Relaxed structures from a DFT study of interstitial H in amorphous In-Ga-Zn oxide (In:Ga:Zn = 3:1:2)

They can include metastable forms and reference structures, such as a clean host or a free molecule. Learned potentials proposed many of the starting structures, and made any amorphous part.

A periodic cell (Ga12HIn36O96Zn24, charge +1), relaxed in r2SCAN:
169
Lattice="12.8635 0 0 0 12.8635 0 0 0 12.8635" pbc="T T T"
Ga 11.982 9.963 0.113
Zn 3.117 5.914 0.178
O 10.09 9.796 0.209
O 6.369 1.379 0.334
O 12.002 7.996 0.318
O 6.145 8.823 0.274
Zn 4.185 8.924 0.267
In 12.78 4.57 0.409
O 10.904 3.333 0.487
O 1.397 3.169 0.613
O 4.384 4.131 0.736
O 1.239 6.342 0.711
O 3.276 10.547 0.969
In 7.087 10.548 1.136
Zn 8.279 1.324 1.156
O 7.936 3.422 1.249
In 6.343 6.856 1.224
O 4.207 7.15 1.189
O 8.528 12.068 1.327
O 3.495 1.019 1.367
In 9.605 4.784 1.382
O 8.558 6.805 1.454
O 0.076 0.653 1.582
O 0.076 10.498 1.632
Zn 11.549 2.036 1.758
Zn 1.8 1.81 1.925
H 4.652 11.269 1.88
O 11.582 5.468 2.003
O 5.527 11.699 1.993
Ga 1.845 10.243 2.101
In 5.426 0.964 2.197
In 12.688 7.327 2.19
O 9.918 1.14 2.534
Ga 4.42 4.301 2.547
O 7.826 9.38 2.642
O 6.051 5.33 2.785
Ga 8.918 7.926 2.93
O 10.729 8.151 2.858
O 1.767 8.546 2.884
Ga 9.258 12.271 2.963
In 3.426 7.257 3.139
O 2.992 5.217 3.171
In 12.638 12.17 3.237
O 7.211 1.383 3.326
O 4.937 2.731 3.303
In 7.312 3.509 3.302
O 1.779 11.569 3.427
O 12.044 2.948 3.456
O 9.427 4.076 3.46
O 10.762 11.459 3.616
O 2.067 2.241 3.745
O 5.179 7.811 4.011
O 0.175 6.628 4.117
Zn 10.974 9.561 4.11
In 11.427 5.002 4.19
O 8.046 11.823 4.288
In 10.245 2.186 4.375
O 8.061 7.293 4.384
Zn 7.474 9.939 4.462
Zn 3.708 1.967 4.643
Zn 1.698 5.348 4.577
Ga 0.555 2.365 4.715
O 12.504 0.673 4.874
In 6.388 6.187 4.882
Ga 2.619 11.607 5.048
O 4.001 12.834 5.012
Zn 7.422 0.584 5.131
O 6.725 4.121 5.178
In 1.142 8.32 5.176
O 12.574 9.773 5.18
O 2.737 6.939 5.327
O 9.371 9.646 5.273
O 0.408 4.242 5.381
O 10.437 6.224 5.618
O 2.825 9.806 5.566
O 9.329 0.89 5.699
Zn 9.572 11.635 5.71
In 4.519 8.581 5.884
O 6.26 9.682 5.91
O 10.692 3.492 5.974
In 9.016 7.835 6.216
O 4.289 2.482 6.455
O 1.188 2.059 6.573
O 5.208 6.68 6.64
O 7.904 6.076 6.723
O 1.804 11.987 6.694
Zn 11.786 6.739 6.814
O 6.553 0.874 6.919
In 6.304 3.13 6.897
In 0.009 0.173 6.986
In 4.466 0.258 7.027
Zn 11.852 9.85 6.974
O 0.637 7.408 7.118
O 11.165 11.678 7.12
In 12.487 3.557 7.245
In 9.487 4.812 7.168
Zn 3.207 6.413 7.212
O 8.397 11.489 7.383
Zn 9.75 1.726 7.451
O 10.677 8.359 7.512
O 11.651 1.688 7.847
In 2.688 2.88 7.824
O 8.369 3.093 7.753
In 6.79 10.167 7.81
O 4.531 11.177 7.842
O 3.41 8.39 7.913
In 2.457 10.323 7.853
O 11.483 5.202 8.049
O 7.831 8.398 8.211
In 6.594 6.493 8.252
O 3.067 4.888 8.375
Ga 7.45 0.193 8.526
O 0.397 9.83 8.497
Ga 9.889 11.705 8.497
O 6.114 4.318 8.609
O 3.463 1.081 8.698
Ga 0.278 7.997 8.845
O 9.257 0.505 8.995
O 0.931 3.339 9.062
O 9.115 6.013 9.314
O 6.652 11.575 9.316
O 0.275 12.709 9.312
In 9.702 8.344 9.401
Zn 7.45 3.111 9.536
O 6.654 1.324 9.811
In 12.425 1.869 9.807
O 1.609 7.151 9.828
O 10.32 10.517 9.824
Ga 4.824 11.177 9.812
Zn 2.108 0.071 9.931
Zn 4.577 4.772 9.92
Zn 1.564 5.069 9.908
O 5.329 6.588 9.887
O 2.859 11.029 9.882
O 10.84 3.314 10.022
O 11.678 7.53 9.971
In 3.773 7.949 9.97
Zn 12.347 10.927 10.052
In 11.086 5.402 10.161
O 5.315 9.422 10.164
Zn 4.694 1.417 10.26
O 4.945 3.184 11.059
In 8.089 5.835 11.131
O 8.107 3.64 11.246
O 8.482 8.064 11.178
O 2.847 1.32 11.286
O 2.956 5.062 11.303
O 0.001 5.319 11.297
Zn 6.899 9.265 11.262
O 4.923 12.375 11.272
O 0.179 9.569 11.408
Zn 1.984 10.243 11.477
Zn 6.866 0.177 11.589
In 9.953 2.478 11.639
In 0.641 7.406 11.749
O 12.09 1.514 11.774
O 2.844 8.492 11.79
O 7.484 11.069 11.937
O 8.893 0.794 12.098
O 1.487 12.046 12.143
In 3.079 3.135 12.231
O 9.974 5.776 12.176
In 9.504 11.62 12.182
O 11.6 11.689 12.161
O 6.552 5.639 12.442
Ga 12.842 0.102 12.634
In 6.357 3.508 12.624
In 3.414 12.572 12.696
In 9.879 7.78 12.847

A periodic cell (Ga12HIn36O96Zn24, charge +1), relaxed in HSE06:
169
Lattice="12.8635 0 0 0 12.8635 0 0 0 12.8635" pbc="T T T"
In 9.786 7.818 0.014
Ga 11.946 9.978 0.138
O 10.049 9.831 0.235
O 6.386 1.358 0.328
O 11.88 8.021 0.325
O 6.201 8.823 0.307
Zn 4.265 8.978 0.316
In 12.79 4.571 0.392
O 10.922 3.335 0.481
O 1.432 3.22 0.622
O 1.117 6.438 0.614
O 4.546 3.84 0.787
O 3.213 10.534 0.902
Zn 8.279 1.333 1.187
O 7.952 3.436 1.247
In 6.324 6.812 1.201
O 4.211 7.15 1.184
In 7.096 10.563 1.173
In 9.618 4.787 1.369
O 8.527 12.079 1.365
O 3.468 0.88 1.487
O 8.522 6.817 1.479
O 0.093 0.655 1.562
O 0.08 10.492 1.63
Zn 11.56 2.034 1.757
Zn 1.829 1.842 1.92
H 4.662 11.327 1.913
O 11.589 5.449 1.99
O 5.542 11.725 2.005
Ga 1.842 10.217 2.11
In 5.425 1.016 2.178
In 12.641 7.328 2.165
O 9.939 1.132 2.542
Ga 4.426 4.266 2.531
O 7.84 9.415 2.677
O 6.039 5.329 2.787
O 10.705 8.138 2.876
O 1.787 8.52 2.873
Ga 8.893 7.937 2.951
Ga 9.29 12.268 2.984
O 3.003 5.198 3.129
In 3.43 7.222 3.128
In 12.663 12.186 3.217
O 7.222 1.414 3.309
In 7.312 3.532 3.292
O 4.936 2.719 3.364
O 9.427 4.082 3.447
O 1.77 11.52 3.449
O 12.037 2.936 3.462
O 10.802 11.454 3.596
O 2.062 2.281 3.749
O 5.154 7.801 4.021
O 0.188 6.607 4.066
Zn 10.979 9.562 4.113
In 11.453 4.993 4.167
O 8.075 11.835 4.302
In 10.223 2.206 4.352
O 8.035 7.317 4.409
Zn 1.7 5.313 4.533
Zn 7.479 9.957 4.503
Zn 3.687 1.94 4.665
Ga 0.552 2.356 4.716
O 12.556 0.649 4.869
In 6.378 6.195 4.873
Zn 7.437 0.6 5.119
Ga 2.595 11.576 5.078
O 3.951 12.824 5.076
O 6.752 4.141 5.178
In 1.151 8.272 5.168
O 12.57 9.688 5.2
O 2.734 6.894 5.316
O 9.38 9.64 5.289
O 0.401 4.235 5.377
O 10.447 6.205 5.578
O 2.82 9.776 5.58
O 9.342 0.903 5.681
Zn 9.575 11.637 5.729
O 10.705 3.47 5.949
In 4.519 8.587 5.88
O 6.233 9.712 5.941
In 9.04 7.825 6.212
O 4.286 2.479 6.488
O 1.188 2.062 6.58
O 5.23 6.7 6.633
O 7.94 6.084 6.732
O 1.748 11.93 6.703
Zn 11.767 6.71 6.821
O 6.55 0.881 6.917
In 6.299 3.135 6.88
In 0.009 0.17 6.987
Zn 11.854 9.837 6.984
In 4.467 0.271 7.06
In 9.48 4.774 7.074
O 0.636 7.353 7.105
O 11.17 11.672 7.118
In 12.485 3.546 7.233
Zn 3.233 6.396 7.197
Zn 9.757 1.712 7.447
O 8.399 11.477 7.392
O 10.682 8.323 7.516
O 8.373 3.086 7.724
O 11.663 1.683 7.84
In 2.675 2.866 7.842
In 6.807 10.159 7.831
O 3.397 8.384 7.918
In 2.454 10.322 7.88
O 4.486 11.204 7.869
O 11.429 5.161 8.025
In 6.622 6.497 8.235
O 7.845 8.397 8.201
O 3.075 4.873 8.374
Ga 7.447 0.199 8.525
O 0.407 9.802 8.497
Ga 9.892 11.688 8.496
O 6.148 4.333 8.57
O 3.44 1.078 8.725
Ga 0.316 7.974 8.808
O 9.254 0.486 8.981
O 0.915 3.355 9.049
O 6.635 11.588 9.296
O 0.286 12.716 9.32
O 9.115 6.043 9.357
In 9.702 8.329 9.397
Zn 7.457 3.115 9.519
O 6.656 1.326 9.815
In 12.433 1.868 9.795
O 5.348 6.604 9.844
O 10.363 10.47 9.771
Ga 4.811 11.18 9.813
Zn 4.601 4.793 9.878
Zn 1.575 5.088 9.909
O 1.588 7.171 9.876
In 3.821 7.98 9.943
O 2.855 10.957 9.929
Zn 2.11 0.044 10.011
O 10.825 3.277 10.014
O 11.697 7.503 9.95
In 11.037 5.353 10.122
O 5.362 9.437 10.132
Zn 12.372 10.904 10.05
Zn 4.68 1.451 10.274
O 4.963 3.234 11.018
O 8.129 3.642 11.232
In 8.097 5.837 11.151
O 8.486 8.085 11.175
O 2.867 1.397 11.346
O 2.966 5.13 11.316
O 12.8 5.271 11.264
Zn 6.916 9.302 11.279
O 4.889 12.383 11.263
O 0.198 9.569 11.462
Zn 6.848 0.171 11.589
Zn 2.031 10.169 11.576
In 9.971 2.477 11.651
In 0.348 7.389 11.654
O 12.101 1.51 11.755
O 2.994 8.402 11.812
O 7.486 11.098 11.973
O 8.917 0.815 12.132
O 1.496 12.075 12.07
In 3.122 3.253 12.248
O 9.951 5.802 12.211
O 11.586 11.693 12.184
In 9.495 11.667 12.27
O 6.552 5.625 12.425
Ga 12.849 0.101 12.615
In 6.393 3.477 12.597
In 3.398 12.625 12.693
Zn 2.958 6.396 12.767

A periodic cell (Ga12HIn36O96Zn24, net moment 1 μB), relaxed in r2SCAN:
169
Lattice="12.8635 0 0 0 12.8635 0 0 0 12.8635" pbc="T T T"
Ga 11.982 9.915 0.137
In 3.597 12.188 0.105
O 6.396 1.405 0.172
Zn 3.086 5.748 0.209
Zn 4.139 8.764 0.227
O 10.096 9.754 0.18
O 12.008 7.944 0.326
O 6.093 8.816 0.29
In 12.709 4.531 0.403
O 10.827 3.263 0.524
O 1.36 3.208 0.66
O 4.359 4.035 0.717
O 1.234 6.287 0.758
O 2.955 10.248 0.767
O 3.408 1.219 0.946
Zn 8.228 1.294 1.099
In 6.31 6.834 1.149
In 6.919 10.638 1.145
O 4.165 7.051 1.195
O 8.543 12.001 1.297
O 7.8 3.405 1.366
In 9.541 4.746 1.379
O 8.499 6.836 1.431
O 5.233 11.841 1.459
O 0.016 0.63 1.603
O 12.855 10.419 1.722
In 5.299 1.001 1.925
Zn 1.739 1.799 1.892
Zn 11.423 1.977 1.852
O 11.551 5.396 2.013
In 12.644 7.246 2.203
Ga 1.762 10.106 2.156
Ga 4.458 4.246 2.527
H 7.138 0.891 2.628
O 9.691 1.186 2.585
O 7.782 9.498 2.633
O 5.997 5.404 2.713
O 10.657 8.145 2.823
Ga 8.832 7.998 2.878
O 1.725 8.433 2.933
Ga 9.221 12.253 2.951
O 5.059 2.608 3.225
O 3.019 5.111 3.194
In 3.413 7.165 3.159
In 12.649 12.115 3.247
In 7.246 3.7 3.445
O 1.822 11.509 3.375
O 9.374 4.235 3.468
O 11.875 2.745 3.593
O 2.077 2.166 3.715
O 10.717 11.483 3.655
O 5.074 7.95 4.03
O 0.134 6.558 4.131
Zn 10.961 9.536 4.066
O 7.798 12.024 4.111
In 11.391 4.92 4.207
O 7.997 7.414 4.374
In 9.888 2.249 4.484
Zn 7.474 10.08 4.459
Zn 3.727 1.904 4.635
Zn 1.68 5.265 4.571
Ga 0.545 2.23 4.722
O 12.77 0.448 4.946
O 7.715 2.268 4.873
In 6.281 6.384 4.87
O 3.976 12.767 5.008
O 6.105 4.384 5.112
O 12.547 9.722 5.149
Ga 2.558 11.59 5.058
In 1.13 8.25 5.173
O 9.342 9.73 5.244
O 0.374 4.144 5.309
O 2.708 6.833 5.326
Zn 7.666 0.428 5.521
O 10.405 6.237 5.588
O 2.739 9.775 5.561
Zn 9.865 11.575 5.759
O 9.654 0.653 5.862
In 4.503 8.74 5.934
O 6.256 9.823 5.897
O 10.652 3.489 6.009
In 9.004 7.847 6.183
O 4.348 2.37 6.426
O 1.246 2.034 6.576
In 6.446 3.078 6.67
O 7.9 6.029 6.658
O 5.245 6.893 6.689
Zn 11.745 6.742 6.783
O 1.862 11.957 6.759
In 4.479 0.191 7.019
Zn 11.937 9.783 6.991
In 0.087 0.162 7.121
O 6.563 0.77 7.096
O 0.572 7.438 7.106
In 12.485 3.552 7.219
In 9.492 4.816 7.209
Zn 3.32 6.373 7.159
O 11.279 11.599 7.247
O 8.459 11.454 7.431
O 10.631 8.379 7.487
Zn 9.887 1.686 7.578
In 2.751 2.848 7.829
O 8.443 3.029 7.754
In 6.825 10.164 7.822
O 3.359 8.383 7.92
In 2.418 10.3 7.925
O 4.534 11.099 7.869
O 11.778 1.704 7.983
O 11.468 5.224 8.027
In 6.621 6.407 8.225
O 7.829 8.367 8.174
O 3.218 4.862 8.327
O 6.152 4.22 8.52
Ga 7.504 0.137 8.624
O 0.387 9.78 8.554
Ga 9.948 11.669 8.555
O 3.531 1.026 8.716
O 0.943 3.555 8.879
Ga 0.26 7.947 8.865
O 9.309 0.454 9.088
O 9.1 5.979 9.287
In 9.685 8.342 9.392
O 6.643 11.526 9.374
O 0.314 12.639 9.356
Zn 7.48 3.092 9.488
O 1.583 7.082 9.803
Ga 4.791 11.139 9.826
O 6.76 1.288 9.904
In 12.78 1.977 9.943
Zn 4.589 4.688 9.882
Zn 1.619 5.068 9.891
O 5.356 6.514 9.858
In 3.788 7.875 9.933
O 10.303 10.49 9.916
O 2.845 10.951 9.942
O 11.633 7.522 9.963
Zn 2.15 0.011 10.101
Zn 4.812 1.391 10.118
O 10.982 3.324 10.061
In 11.119 5.396 10.147
Zn 12.389 10.93 10.099
O 5.274 9.395 10.253
O 1.948 1.822 10.791
O 4.853 3.059 11.046
In 8.098 5.792 11.105
O 8.115 3.606 11.235
O 8.463 8.028 11.166
O 4.754 12.48 11.202
O 2.975 4.986 11.295
O 0.002 5.327 11.328
Zn 6.894 9.241 11.29
O 0.224 9.543 11.464
Zn 6.854 0.1 11.56
In 10.023 2.394 11.575
Zn 2.017 10.206 11.593
O 2.83 8.336 11.73
O 12.008 1.439 11.773
In 0.72 7.367 11.791
O 7.457 11.062 11.94
O 8.927 0.764 12.145
O 1.635 12.186 12.142
In 2.977 2.963 12.184
O 9.951 5.741 12.197
In 9.524 11.575 12.168
O 11.657 11.649 12.213
O 6.523 5.614 12.375
Ga 0.025 0.11 12.627
In 6.325 3.511 12.58
In 9.88 7.745 12.836

A periodic cell (Ga12HIn36O96Zn24, net moment 1 μB), relaxed in HSE06:
169
Lattice="12.8635 0 0 0 12.8635 0 0 0 12.8635" pbc="T T T"
In 3.594 12.162 0.112
O 6.461 1.436 0.227
Zn 3.056 5.746 0.224
Zn 4.12 8.747 0.239
O 10.083 9.773 0.207
Ga 11.974 9.928 0.152
O 11.99 7.961 0.328
O 6.085 8.821 0.308
In 12.703 4.553 0.375
O 10.824 3.265 0.507
O 1.36 3.256 0.648
O 4.394 3.983 0.736
O 1.209 6.313 0.741
O 2.982 10.259 0.809
O 3.326 1.223 0.851
Zn 8.338 1.402 1.006
In 6.307 6.822 1.121
In 6.882 10.652 1.116
O 4.167 7.032 1.204
O 8.437 12.091 1.308
O 7.825 3.43 1.362
In 9.561 4.765 1.363
O 8.491 6.866 1.427
O 5.263 11.944 1.542
O -0.001 0.631 1.596
O 12.856 10.43 1.737
In 5.178 1.135 1.796
Zn 11.425 1.996 1.846
Zn 1.7 1.834 1.873
O 11.562 5.391 2
In 12.639 7.241 2.189
Ga 1.761 10.109 2.174
Ga 4.497 4.267 2.533
O 9.665 1.206 2.577
O 7.83 9.582 2.614
O 6.027 5.421 2.716
Ga 8.835 8.031 2.844
O 10.655 8.142 2.833
O 1.738 8.432 2.936
Ga 9.241 12.275 2.888
O 5.092 2.599 3.216
O 3.056 5.121 3.204
In 3.424 7.174 3.171
In 12.65 12.127 3.246
In 7.285 3.724 3.437
O 1.808 11.506 3.396
O 9.395 4.26 3.453
O 11.87 2.746 3.593
O 10.686 11.505 3.643
H 6.875 12.196 3.578
O 2.074 2.151 3.701
O 0.135 6.56 4.11
O 5.074 7.952 4.054
Zn 10.962 9.54 4.062
O 7.692 12.074 4.077
In 11.406 4.924 4.191
O 7.947 7.564 4.383
In 9.89 2.266 4.464
Zn 7.449 9.817 4.49
Zn 3.729 1.878 4.625
Zn 1.679 5.272 4.557
Ga 0.547 2.227 4.716
O 7.726 2.241 4.804
O 12.76 0.449 4.941
In 6.296 6.398 4.877
O 3.982 12.754 5.034
O 6.177 4.4 5.105
O 12.542 9.712 5.144
Ga 2.563 11.578 5.068
In 1.131 8.25 5.161
O 9.338 9.747 5.243
O 0.366 4.142 5.299
O 2.701 6.834 5.329
Zn 7.719 0.479 5.627
O 10.408 6.229 5.566
O 2.739 9.768 5.56
O 9.666 0.627 5.802
Zn 9.938 11.554 5.77
In 4.489 8.739 5.949
O 6.196 9.89 5.9
O 10.639 3.467 6.012
In 9.045 7.843 6.186
O 4.35 2.383 6.413
O 1.25 2.037 6.564
In 6.422 3.101 6.672
O 7.92 6.063 6.65
O 5.257 6.902 6.683
Zn 11.739 6.733 6.789
O 1.846 11.94 6.756
In 4.475 0.203 7.032
Zn 11.973 9.778 6.999
In 0.1 0.17 7.12
O 6.547 0.791 7.126
O 0.557 7.463 7.091
In 12.485 3.549 7.207
In 9.484 4.81 7.184
Zn 3.332 6.376 7.162
O 11.294 11.598 7.256
O 8.458 11.473 7.39
Zn 9.9 1.699 7.545
O 10.639 8.385 7.479
O 8.431 3.03 7.718
In 2.748 2.853 7.817
In 6.847 10.182 7.804
O 3.367 8.402 7.929
In 2.433 10.316 7.939
O 4.529 11.13 7.89
O 11.79 1.706 7.967
O 11.452 5.207 8.002
In 6.629 6.424 8.218
O 7.838 8.388 8.155
O 3.222 4.851 8.32
O 6.171 4.245 8.501
Ga 9.934 11.676 8.536
Ga 7.49 0.156 8.65
O 0.41 9.781 8.559
O 3.54 1.055 8.708
O 0.942 3.562 8.859
Ga 0.278 7.951 8.856
O 9.3 0.466 9.036
O 9.111 5.984 9.284
O 0.312 12.648 9.348
In 9.692 8.346 9.379
O 6.658 11.52 9.362
Zn 7.482 3.1 9.473
O 5.345 6.534 9.829
O 1.586 7.091 9.805
Ga 4.802 11.146 9.835
O 6.755 1.298 9.926
In 12.795 1.982 9.927
Zn 4.593 4.702 9.871
Zn 1.627 5.074 9.888
O 11.636 7.523 9.929
In 3.796 7.896 9.937
O 10.299 10.498 9.889
O 2.852 10.966 9.946
Zn 2.141 0.012 10.109
Zn 4.804 1.395 10.136
O 11.011 3.336 10.053
In 11.126 5.404 10.115
Zn 12.381 10.928 10.083
O 5.268 9.408 10.275
O 1.944 1.829 10.779
O 4.854 3.073 11.048
In 8.129 5.786 11.102
O 8.133 3.605 11.223
O 8.481 8.036 11.152
O 4.765 12.475 11.228
O 2.963 4.984 11.313
O 12.846 5.356 11.318
Zn 6.896 9.235 11.294
In 10.057 2.399 11.546
O 0.205 9.551 11.473
Zn 6.869 0.125 11.586
Zn 2.003 10.206 11.579
O 2.82 8.351 11.724
O 12.025 1.44 11.751
In 0.702 7.384 11.78
O 7.46 11.064 11.948
O 8.97 0.752 12.076
O 1.629 12.171 12.15
In 2.963 2.978 12.159
O 9.951 5.758 12.21
In 9.515 11.574 12.176
O 11.638 11.656 12.238
O 6.545 5.616 12.354
Ga 0.02 0.106 12.618
In 6.338 3.525 12.557
In 9.873 7.766 12.819

A periodic cell (Ga12HIn36O96Zn24, charge -1), relaxed in r2SCAN:
169
Lattice="12.8635 0 0 0 12.8635 0 0 0 12.8635" pbc="T T T"
O 6.371 1.423 0.116
Ga 11.98 9.919 0.132
In 3.613 12.209 0.117
Zn 3.081 5.763 0.199
Zn 4.143 8.781 0.219
O 10.096 9.751 0.179
O 12.008 7.948 0.318
O 6.098 8.806 0.268
In 12.709 4.526 0.408
O 10.827 3.26 0.534
O 1.362 3.204 0.663
O 4.343 4.077 0.694
O 1.226 6.295 0.751
O 2.941 10.25 0.753
O 3.446 1.231 0.969
Zn 8.204 1.327 1.122
In 6.305 6.827 1.135
In 6.911 10.628 1.142
O 4.162 7.071 1.185
O 8.522 12 1.326
O 7.784 3.424 1.363
In 9.53 4.737 1.392
O 8.495 6.828 1.429
O 5.225 11.807 1.434
O 0.03 0.637 1.607
O 12.858 10.414 1.716
In 5.387 0.982 1.942
Zn 1.773 1.797 1.896
Zn 11.424 1.973 1.865
O 11.548 5.398 2.013
Ga 1.762 10.11 2.15
In 12.644 7.247 2.197
Ga 4.428 4.266 2.509
O 9.707 1.188 2.61
O 7.758 9.472 2.632
H 7.04 1.001 2.696
O 5.979 5.419 2.71
O 10.653 8.139 2.806
Ga 8.829 7.987 2.878
O 1.724 8.439 2.931
Ga 9.218 12.264 2.966
In 3.418 7.184 3.149
O 5.015 2.663 3.217
O 2.984 5.144 3.155
In 12.647 12.119 3.243
In 7.195 3.654 3.44
O 1.821 11.511 3.372
O 9.359 4.226 3.474
O 11.885 2.763 3.597
O 10.732 11.465 3.62
O 2.081 2.179 3.721
O 5.074 7.966 4.029
O 0.131 6.563 4.127
Zn 10.967 9.535 4.052
In 11.391 4.914 4.203
O 7.958 11.934 4.263
O 8 7.399 4.377
In 9.887 2.257 4.496
Zn 7.492 10.025 4.477
Zn 3.752 1.923 4.618
Zn 1.679 5.272 4.558
Ga 0.55 2.238 4.721
O 12.772 0.457 4.937
O 7.721 2.317 4.939
In 6.275 6.383 4.851
O 3.973 12.774 5.013
O 6.09 4.394 5.117
O 12.553 9.711 5.143
Ga 2.556 11.598 5.056
In 1.135 8.249 5.172
O 0.387 4.154 5.319
O 2.717 6.838 5.316
O 9.376 9.672 5.256
Zn 7.654 0.464 5.498
O 10.416 6.226 5.587
O 2.742 9.781 5.555
Zn 9.775 11.572 5.739
O 9.662 0.673 5.88
In 4.5 8.739 5.937
O 6.264 9.799 5.915
O 10.669 3.497 6.012
In 9.018 7.82 6.192
O 4.354 2.372 6.43
O 1.241 2.033 6.579
In 6.458 3.095 6.677
O 7.912 6.016 6.669
O 5.247 6.891 6.681
O 1.842 11.953 6.75
Zn 11.765 6.724 6.773
In 4.486 0.2 7.019
Zn 11.908 9.784 6.97
In 0.068 0.158 7.109
O 6.567 0.767 7.094
O 0.596 7.408 7.1
In 12.493 3.547 7.222
In 9.504 4.807 7.223
Zn 3.318 6.373 7.15
O 11.265 11.599 7.22
O 8.46 11.429 7.442
O 10.655 8.348 7.499
Zn 9.887 1.677 7.588
In 2.754 2.843 7.826
O 8.461 3.032 7.779
In 6.826 10.146 7.838
O 3.356 8.385 7.911
In 2.41 10.304 7.917
O 4.52 11.104 7.862
O 11.781 1.702 7.994
O 11.482 5.22 8.035
In 6.618 6.405 8.221
O 7.839 8.353 8.186
O 3.215 4.861 8.313
O 6.161 4.228 8.519
O 0.382 9.769 8.528
Ga 9.956 11.655 8.548
Ga 7.507 0.129 8.618
O 3.529 1.024 8.716
Ga 0.259 7.94 8.848
O 0.949 3.55 8.882
O 9.312 0.435 9.089
O 9.122 5.978 9.297
In 9.702 8.335 9.399
O 6.635 11.525 9.367
O 0.316 12.629 9.355
Zn 7.48 3.089 9.494
O 5.345 6.519 9.846
O 1.583 7.084 9.795
Ga 4.782 11.14 9.818
O 6.761 1.287 9.89
In 12.785 1.971 9.947
Zn 4.579 4.695 9.871
Zn 1.616 5.068 9.888
In 3.783 7.882 9.927
O 10.337 10.462 9.887
O 2.834 10.935 9.937
O 11.652 7.516 9.976
Zn 2.155 0.006 10.105
Zn 4.815 1.385 10.128
O 10.988 3.318 10.071
Zn 12.393 10.916 10.078
In 11.124 5.389 10.154
O 5.285 9.395 10.228
O 1.948 1.819 10.797
O 4.836 3.073 11.017
In 8.107 5.787 11.108
O 8.123 3.607 11.235
O 8.47 8.025 11.168
O 4.733 12.477 11.182
O 2.961 4.996 11.29
O 0.002 5.321 11.332
Zn 6.903 9.251 11.281
O 0.223 9.555 11.459
Zn 6.865 0.12 11.567
In 10.025 2.389 11.584
Zn 2.018 10.215 11.608
O 2.83 8.337 11.724
O 12.014 1.441 11.778
In 0.712 7.369 11.778
O 7.465 11.065 11.938
O 1.643 12.196 12.148
O 8.931 0.766 12.152
In 2.981 2.971 12.182
O 9.956 5.738 12.204
In 9.518 11.597 12.234
O 11.65 11.659 12.237
O 6.518 5.608 12.359
Ga 0.031 0.113 12.635
In 6.31 3.501 12.563
In 9.879 7.742 12.844
